Relaxed crystal structures

LuIr2Si2 (P4/nmm), relaxed in r2SCAN:
{"group": "P4/nmm", "origin": 2, "cell": {"a": 4.062, "c": 9.828}, "sites": [["Lu", "2c", 0.25, 0.25, 0.2522], ["Ir", "2a", 0.75, 0.25, 0], ["Ir", "2c", 0.25, 0.25, 0.631], ["Si", "2b", 0.75, 0.25, 0.5], ["Si", "2c", 0.25, 0.25, 0.8686]]}

CeIr2Si2 (P4/nmm), relaxed in r2SCAN:
{"group": "P4/nmm", "origin": 2, "cell": {"a": 4.157, "c": 9.859}, "sites": [["Ce", "2c", 0.25, 0.25, 0.2564], ["Ir", "2a", 0.75, 0.25, 0], ["Ir", "2c", 0.25, 0.25, 0.6274], ["Si", "2b", 0.75, 0.25, 0.5], ["Si", "2c", 0.25, 0.25, 0.8708]]}

ScIr2Si2 (P4/nmm), relaxed in r2SCAN:
{"group": "P4/nmm", "origin": 2, "cell": {"a": 4.019, "c": 9.782}, "sites": [["Sc", "2c", 0.25, 0.25, 0.2514], ["Ir", "2a", 0.75, 0.25, 0], ["Ir", "2c", 0.25, 0.25, 0.6323], ["Si", "2b", 0.75, 0.25, 0.5], ["Si", "2c", 0.25, 0.25, 0.8683]]}

ScIr2Si2 (Pbcm), relaxed in r2SCAN:
{"group": "Pbcm", "cell": {"a": 7.801, "b": 7.014, "c": 5.45}, "sites": [["Sc", "4d", 0.2508, 0.4077, 0.25], ["Ir", "4d", 0.13, 0.0192, 0.25], ["Ir", "4c", 0.6127, 0.25, 0], ["Si", "4d", 0.4251, 0.0512, 0.25], ["Si", "4c", 0.9634, 0.25, 0]]}

ScIr2Si2 (P21/c), relaxed in r2SCAN:
{"group": "P2_1/c", "cell": {"a": 7.708, "b": 7.044, "c": 5.467, "beta": 92.59}, "sites": [["Sc", "4e", 0.2552, 0.4056, 0.2424], ["Ir", "4e", 0.1201, 0.0178, 0.211], ["Ir", "4e", 0.6119, 0.2545, -0.003], ["Si", "4e", 0.4202, 0.0493, 0.2429], ["Si", "4e", 0.9616, 0.2759, -0.012]]}

ScIr2Si2 (I4/mmm), relaxed in r2SCAN:
{"group": "I4/mmm", "cell": {"a": 4.008, "c": 9.717}, "sites": [["Sc", "2a", 0, 0, 0], ["Ir", "4d", 0, 0.5, 0.25], ["Si", "4e", 0, 0, 0.3805]]}

ScIr2C2 (P-3m1), relaxed in r2SCAN:
{"group": "P-3m1", "cell": {"a": 3.197, "c": 6.838}, "sites": [["Sc", "1a", 0, 0, 0], ["Ir", "2d", "1/3", "2/3", 0.6662], ["C", "2d", "1/3", "2/3", 0.2163]]}

YbIr2Si2 (I4/mmm), relaxed in r2SCAN:
{"group": "I4/mmm", "cell": {"a": 4.064, "c": 9.895}, "sites": [["Yb", "2a", 0, 0, 0], ["Ir", "4d", 0, 0.5, 0.25], ["Si", "4e", 0, 0, 0.3767]]}
